Relaxed point defects in Sr4Sn4O11 (P1)

Each is one defect in a periodic cell, named by the atoms that it adds and removes. Nearby atoms may have rearranged, and its site needn't be the most stable one. Unless it was free, the lattice is the bulk crystal's, which may come from another functional.

One O vacancy (O43Sn16Sr16), relaxed in r2SCAN:
75
Lattice="-5.5398 5.6351 -8.1771 0.382 11.3941 0.0381 17.0343 -5.6528 8.1422" pbc="T T T"
Sn -2.598 5.882 -6.12
Sn -2.404 11.583 -6.104
O -2.113 5.712 -4.155
Sr 0.333 5.936 -4.19
O -0.013 8.666 -4.168
O -0.139 2.969 -4.067
Sr -2.658 3.208 -4.139
Sr -2.502 8.949 -4.11
O -1.999 11.402 -4.122
Sr 0.431 11.572 -4.065
O 1.619 4.45 -2.341
O 1.667 10.08 -2.27
Sn 3.119 6.06 -2.074
Sn 0.15 3.123 -2.016
Sn 5.88 3.081 -2.029
Sn 0.219 8.62 -1.98
Sn 5.98 8.81 -2.032
Sn 3.157 11.715 -2.044
O 5.189 7.009 -1.89
O 4.705 1.448 -1.816
O -1.096 1.563 -1.773
O 4.371 4.392 -1.71
O 4.437 10.052 -1.714
Sr 5.745 0.059 0.009
O 8.314 0.285 0.027
Sr 3.091 2.995 0.008
Sr 8.873 3.01 0.006
O 0.597 3.123 0.021
O 6.369 3.083 -0.021
O 6.467 8.779 0
O 2.521 0.29 0.072
Sr 5.963 5.767 0.089
Sr 11.752 5.764 0.109
O 2.764 6.105 0.098
O 8.525 6.066 0.06
Sr 3.182 8.774 0.096
Sr 8.949 8.789 0.099
O 0.734 8.825 0.152
O 4.612 1.469 1.71
O 10.389 1.457 1.729
O 4.34 4.318 1.684
O 10.102 4.302 1.718
O 4.546 9.999 1.769
O 10.285 9.991 1.787
O 10.575 7.143 1.866
O 4.824 7.168 1.862
Sn 8.706 0.243 2.015
Sn 11.673 3.041 2.042
Sn 5.914 3.056 2.018
Sn 8.877 5.935 2.05
Sn 6.113 8.747 2.075
Sn 11.871 8.753 2.105
O 7.032 -1.04 2.239
O 12.815 -1.057 2.343
O 7.213 4.674 2.284
O 12.949 4.664 2.283
O 7.506 1.836 2.387
O 7.711 7.562 2.415
O 13.246 1.829 2.451
O 13.429 7.508 2.499
Sr 8.594 -2.422 4.045
O 9.094 0.058 3.986
Sr 11.523 0.301 4.03
O 9.234 5.758 4.049
O 11.114 -2.668 4.115
O 11.251 3.02 4.086
Sr 8.701 3.292 4.07
Sr 11.694 6.005 4.065
O 12.932 -1.201 5.827
O 12.994 4.475 5.83
Sn 14.344 0.369 6.074
Sn 14.493 6.089 6.1
O 15.776 4.448 6.427
O 15.775 -1.084 6.478
Sr 17.385 5.752 8.16
